Trigonal CsKNaSb from first principles

CsKNaSb was derived from CsKNaP (P-3m1; itself a constructed crystal) by replacing P by Sb.

HSE06: hybrid DFT (our DFT code), gave the structure
r2SCAN: meta-GGA DFT (our DFT code), relaxed for itself
MACE-MPA-0: machine-learned potential, relaxed for itself
r2SCAN+D3(BJ): meta-GGA DFT (GPAW), at the HSE06 geometry

Computing times, on virtual CPUs of a shared AMD EPYC server
Method | k-points | One run
HSE06 (our DFT code) | 6×6×3 | 37 s on 4 CPUs
r2SCAN (our DFT code) | 6×6×3 | 47 s on 1 CPU
r2SCAN+D3(BJ) (GPAW) | 6×6×3 | not given
DSH (VASP) | 4×4×1 | not given
MACE-MPA-0 | n/a | under 1 s on 1 CPU
One run is the wall time to compute the 8-atom cell from scratch, at fixed geometry with those k-points, plus any analysis of its bands, orbitals and charges, which differs between methods. One run of DSH (VASP) leaves out the run for its permittivity.

Spin-orbit coupling is left out of the properties listed below, though the crystal holds Sb.

The crystal is trigonal, P-3m1 (No. 164), with a = 5.698 Å, c = 11.994 Å. Its sites are Na 2c (0, 0, 0.2818); Sb 2d (2/3, 1/3, 0.2718); K 2d (1/3, 2/3, 0.4203); Cs 2d (1/3, 2/3, 0.0986).

At 0 K, HSE06 finds no imaginary vibration at the zone centre.

Property | Method and value
Band gap (eV) | HSE06 gives 0.96, r2SCAN gives 0.85, r2SCAN+D3(BJ) gives 0.84
Formation energy (eV/atom) | HSE06 gives −0.486, r2SCAN gives −0.573, MACE-MPA-0 gives −0.430
Volume per atom (Å³) | HSE06 gives 42.16, r2SCAN gives 41.77, MACE-MPA-0 gives 42.71
Bulk modulus (GPa) | MACE-MPA-0 gives 12
Harmonic-mean electron mass (m_e) | r2SCAN gives 0.178
Harmonic-mean hole mass (m_e) | r2SCAN gives 0.88
Shear modulus (GPa) | MACE-MPA-0 gives 8
Debye temperature from elasticity (K) | MACE-MPA-0 gives 151
Highest TO phonon at Γ (cm⁻¹) | HSE06 gives 143, r2SCAN gives 144, MACE-MPA-0 gives 139

In HSE06 the gap is direct. The hybrid DSH in the program VASP disagrees on the band gap, giving 1.43 eV. All-electron PBEsol in the program FLEUR disagrees on the band gap, giving 0.42 eV.